Relaxed surfaces of BaThAs2 (R-3m)

Miller indices refer to the conventional cell with roughly a = 4.4 Å, c = 22.3 Å. A slab's termination, or an adsorbate's site, needn't be the most stable one. Unless it was free, the lattice is the bulk crystal's, which may come from another functional.

A (10-14) slab (6 As, 3 Ba and 3 Th atoms), relaxed in r2SCAN:
12
Lattice="4.4293 0 0 0 9.1138 0 0 0 22.464" pbc="T T F"
Ba 2.215 2.625 7.95
As 0 5.207 7.967
As 0 0.094 8.24
Th 2.215 7.155 8.273
Th 0 0.252 11.232
Ba 0 4.809 11.232
As 2.215 7.313 11.174
As 2.215 2.304 11.29
As 0 0.41 14.224
Th 2.215 2.462 14.191
As 0 4.41 14.497
Ba 2.215 6.992 14.514

A (10-14) slab with CO added as an adsorbate (12 As, 6 Ba, 1 C, 1 O and 6 Th atoms), relaxed in r2SCAN with the first 14 atoms held:
26
Lattice="8.8587 0 0 0 9.1138 0 0 0 22.464" pbc="T T F"
Ba 2.215 2.625 6.7
Ba 6.644 2.625 6.7
As 0 5.207 6.717
As 4.429 5.207 6.717
As 0 0.094 6.99
As 4.429 0.094 6.99
Th 2.215 7.155 7.023
Th 6.644 7.155 7.023
As 2.215 7.313 9.924
As 6.644 7.313 9.924
Th 0 0.252 9.982
Th 4.429 0.252 9.982
Ba 0 4.809 9.982
Ba 4.429 4.809 9.982
As 2.214 2.292 10.001
As 6.643 2.309 10.057
Th 6.63 2.454 12.946
As 4.442 0.404 12.978
As 8.845 0.412 12.983
Th 2.212 2.469 12.966
As 0 4.427 13.274
As 4.424 4.423 13.261
Ba 2.218 7.019 13.269
Ba 6.638 7.01 13.277
C 1.715 3.224 15.5
O 1.514 3.584 16.561

A (10-14) slab with CO added as an adsorbate (12 As, 6 Ba, 1 C, 1 O and 6 Th atoms), relaxed in r2SCAN with the first 14 atoms held:
26
Lattice="8.8587 0 0 0 9.1138 0 0 0 22.464" pbc="T T F"
Ba 2.215 2.625 6.7
Ba 6.644 2.625 6.7
As 0 5.207 6.717
As 4.429 5.207 6.717
As 0 0.094 6.99
As 4.429 0.094 6.99
Th 2.215 7.155 7.023
Th 6.644 7.155 7.023
As 2.215 7.313 9.924
As 6.644 7.313 9.924
Th 0 0.252 9.982
Th 4.429 0.252 9.982
Ba 0 4.809 9.982
Ba 4.429 4.809 9.982
As 2.216 2.299 10.105
As 6.652 2.292 10.07
As 8.844 0.335 12.938
As 4.411 0.389 13.001
Th 6.664 2.448 13.045
Th 2.259 2.431 13.052
As 8.821 4.465 13.174
As 4.4 4.407 13.285
Ba 2.235 6.99 13.265
Ba 6.61 6.993 13.256
C 8.631 2.453 14.713
O 0.77 2.365 15.356
